Relaxed surfaces of OYScBi (P4/nmm)

Miller indices refer to the conventional cell with roughly a = 4.1 Å, c = 10.2 Å. A slab's termination, or an adsorbate's site, needn't be the most stable one. Unless it was free, the lattice is the bulk crystal's, which may come from another functional.

A (103) slab (10 Bi, 10 O, 10 Sc and 10 Y atoms, net moment 9.1 μB), relaxed in r2SCAN+rVV10 with the first 16 atoms held:
40
Lattice="4.2488 0 0 0 15.945 0 0 0 28.4174" pbc="T T F"
Sc 1.062 0.331 12.755
O 3.187 8.303 12.755
Bi 1.062 3.254 13.109
Y 3.187 6.044 13.286
Y 1.062 8.864 13.501
Bi 3.187 11.654 13.678
O 1.062 6.605 14.032
Sc 3.187 14.577 14.032
O 3.187 4.907 15.308
Sc 1.062 12.879 15.308
Bi 1.062 15.803 15.662
Y 3.187 2.648 15.839
Y 1.062 5.467 16.054
Bi 3.187 8.257 16.231
O 1.062 3.208 16.584
Sc 3.187 11.181 16.584
O 3.187 15.053 7.976
Bi 3.187 2.707 8.439
Sc 3.187 5.642 8.548
Y 3.187 12.993 8.507
Y 1.062 15.661 8.714
O 1.062 13.29 9.013
Bi 1.062 7.12 9.745
Sc 1.062 4.082 10.176
O 3.187 11.546 10.211
Y 3.187 9.388 10.83
Y 1.062 12.206 11.143
Bi 3.187 15.026 11.155
Sc 3.187 2.106 11.349
O 1.062 9.966 11.481
O 3.187 1.549 17.794
Sc 1.062 9.268 18.11
Y 3.187 15.292 18.129
Bi 1.062 12.259 18.271
Y 1.062 2.043 18.516
O 1.062 15.868 18.876
Sc 3.187 6.931 19.106
Bi 3.187 3.963 20.032
Bi 1.062 8.229 20.784
Sc 1.062 5.425 21.103

A (115) slab (14 Bi, 14 O, 14 Sc and 14 Y atoms, net moment 11.8 μB), relaxed in r2SCAN+rVV10 with the first 18 atoms held:
56
Lattice="6.0087 0 0 3.0043 17.8164 0 0 0 26.8161" pbc="T T F"
Sc 4.507 12.793 11.793
Sc 7.511 12.793 11.793
Bi 6.009 7.897 12.496
Y 6.009 0.85 12.622
O 1.502 2.618 12.6
O 4.507 2.618 12.6
Y 6.009 4.386 12.579
Bi 3.004 15.156 12.704
Sc 4.507 10.26 13.408
Sc 7.511 10.26 13.408
Bi 3.004 5.364 14.112
O 1.502 0.085 14.216
O 4.507 0.085 14.216
Y 3.004 1.853 14.195
Y 6.009 16.133 14.237
Bi 6.009 12.623 14.32
Sc 1.502 7.727 15.023
Sc 4.507 7.727 15.023
Bi 3.004 16.097 7.502
O 4.403 10.091 7.941
O 7.614 10.091 7.941
Y 3.004 8.459 8.042
Y 3.004 11.712 8.317
Sc 1.485 0.635 8.448
Sc 4.524 0.635 8.448
Bi 6.009 3.08 8.519
Bi 6.009 13.046 9.157
O 1.509 7.526 9.33
O 4.5 7.526 9.33
Y 6.009 9.548 9.361
Y 6.009 5.951 9.644
Sc 4.46 15.444 10.029
Sc 7.558 15.444 10.029
Bi 3.004 0.017 10.894
O 1.552 5.118 11.037
O 4.456 5.118 11.037
Bi 3.004 10.291 10.959
Y 3.004 3.364 11.062
Y 3.004 6.917 11.131
Y 3.004 17.09 15.744
O 4.481 15.408 15.8
O 7.536 15.408 15.8
Bi 6.009 2.626 15.92
Y 3.004 13.48 15.907
Bi 3.004 10.07 16.015
Sc 1.532 4.999 16.791
Sc 4.477 4.999 16.791
Y 6.009 11.324 17.018
Y 6.009 14.614 17.24
O 4.616 12.939 17.317
O 7.401 12.939 17.317
Bi 6.009 7.4 17.542
Sc 1.517 2.007 18.381
Sc 4.492 2.007 18.381
Bi 6.009 17.428 18.416
Bi 3.004 4.344 19.286

A (107) slab (16 Bi, 16 O, 16 Sc and 16 Y atoms, net moment 11.8 μB), relaxed in r2SCAN+rVV10 with the first 28 atoms held:
64
Lattice="4.2488 0 0 0 31.2462 0 0 0 28.5503" pbc="T T F"
Y 3.187 3.662 11.96
O 3.187 5.97 12.196
Sc 1.062 21.593 12.196
Bi 1.062 28.285 12.184
O 1.062 3.948 12.848
Sc 3.187 19.571 12.848
Bi 3.187 12.88 12.861
Y 1.062 6.256 13.084
Y 3.187 30.864 13.263
O 3.187 1.926 13.499
Sc 1.062 17.549 13.499
Bi 1.062 24.241 13.486
Bi 3.187 8.836 14.163
Sc 3.187 15.527 14.15
O 1.062 31.15 14.15
Y 1.062 2.212 14.387
Y 3.187 26.82 14.565
Sc 1.062 13.505 14.802
Bi 1.062 20.197 14.789
O 3.187 29.128 14.802
Bi 3.187 4.792 15.466
Sc 3.187 11.483 15.453
O 1.062 27.106 15.453
Y 1.062 29.414 15.69
Y 3.187 22.776 15.868
Sc 1.062 9.461 16.104
Bi 1.062 16.152 16.092
O 3.187 25.084 16.104
Bi 3.187 30.291 8.082
Sc 3.187 1.838 8.345
Bi 3.187 25.578 8.98
Bi 1.062 3.198 9.567
Sc 1.062 31.087 10.048
Sc 3.187 28.287 10.115
Bi 3.187 20.983 10.303
Y 3.187 7.854 10.945
Sc 1.062 25.785 10.872
O 3.187 9.939 11.159
Sc 3.187 23.665 11.326
O 1.062 7.908 11.476
Bi 3.187 16.948 11.622
Y 1.062 10.301 12.105
Y 1.062 25.296 16.742
Sc 3.187 7.406 16.822
Y 3.187 18.653 16.933
O 1.062 23.098 16.873
Bi 1.062 12.146 17.381
O 3.187 21.08 17.467
Sc 1.062 5.045 17.558
Sc 3.187 2.376 17.661
Bi 3.187 30.302 17.919
O 1.062 19.024 18.029
Y 1.062 21.199 18.068
Y 3.187 14.642 18.233
Bi 1.062 7.877 18.744
O 3.187 17.024 18.677
Sc 1.062 0.34 19.201
O 1.062 15.004 19.313
Y 1.062 17.188 19.264
Y 3.187 10.672 19.442
Bi 1.062 3.113 19.663
O 3.187 13.021 19.956
O 1.062 11.012 20.351
Y 1.062 13.127 20.528

A (001) slab (4 Bi, 4 O, 4 Sc and 4 Y atoms, net moment 3 μB), relaxed in r2SCAN+rVV10 with the first 7 atoms held:
16
Lattice="4.2488 0 0 0 4.2488 0 0 0 32.6421" pbc="T T F"
Sc 3.187 1.062 13.373
Sc 1.062 3.187 13.373
Bi 3.187 3.187 15.412
Y 1.062 1.062 17.23
O 3.187 1.062 18.163
O 1.062 3.187 18.163
Y 3.187 3.187 19.096
Y 1.062 1.062 7.996
O 3.187 1.062 8.574
O 1.062 3.187 8.574
Y 3.187 3.187 9.743
Bi 1.062 1.062 11.285
Bi 1.062 1.062 20.92
Sc 3.187 1.062 22.981
Sc 1.062 3.187 22.981
Bi 3.187 3.187 24.965

A (114) slab (12 Bi, 12 O, 12 Sc and 12 Y atoms, net moment 10.7 μB), relaxed in r2SCAN+rVV10 with the first 18 atoms held:
48
Lattice="6.0087 0 0 0 15.3685 0 0 0 25.9803" pbc="T T F"
Bi 3.004 0.733 10.839
Bi 0 8.861 11.395
Y 0 5.379 11.847
O 1.502 3.622 12.054
O 4.507 3.622 12.054
Sc 1.502 11.307 12.054
Sc 4.507 11.307 12.054
Y 0 1.866 12.261
Bi 0 13.753 12.712
Bi 3.004 6.512 13.268
Y 3.004 3.029 13.72
O 1.502 1.273 13.927
O 4.507 1.273 13.927
Sc 1.502 8.957 13.927
Sc 4.507 8.957 13.927
Y 3.004 14.886 14.133
Bi 3.004 11.403 14.585
Bi 0 4.162 15.141
Bi 0 14.059 7.454
Bi 0 3.487 8.05
Sc 1.491 1.094 8.287
Sc 4.518 1.094 8.287
O 1.393 8.166 8.438
O 4.616 8.166 8.438
Y 0 9.775 8.565
Y 0 6.496 8.694
Bi 3.004 11.242 9.425
Y 3.004 7.779 9.919
Sc 1.457 13.693 10.027
Sc 4.552 13.693 10.027
O 1.537 5.908 10.207
O 4.472 5.908 10.207
Y 3.004 4.204 10.452
Y 0 0.691 15.528
O 1.467 14.356 15.773
O 4.541 14.356 15.773
Sc 1.548 6.571 15.954
Sc 4.461 6.571 15.954
Y 0 12.485 16.061
Bi 0 9.023 16.555
Y 3.004 13.768 17.286
Y 3.004 10.489 17.415
O 1.611 12.098 17.543
O 4.397 12.098 17.543
Sc 1.513 3.801 17.693
Sc 4.495 3.801 17.693
Bi 3.004 1.409 17.931
Bi 3.004 6.205 18.526
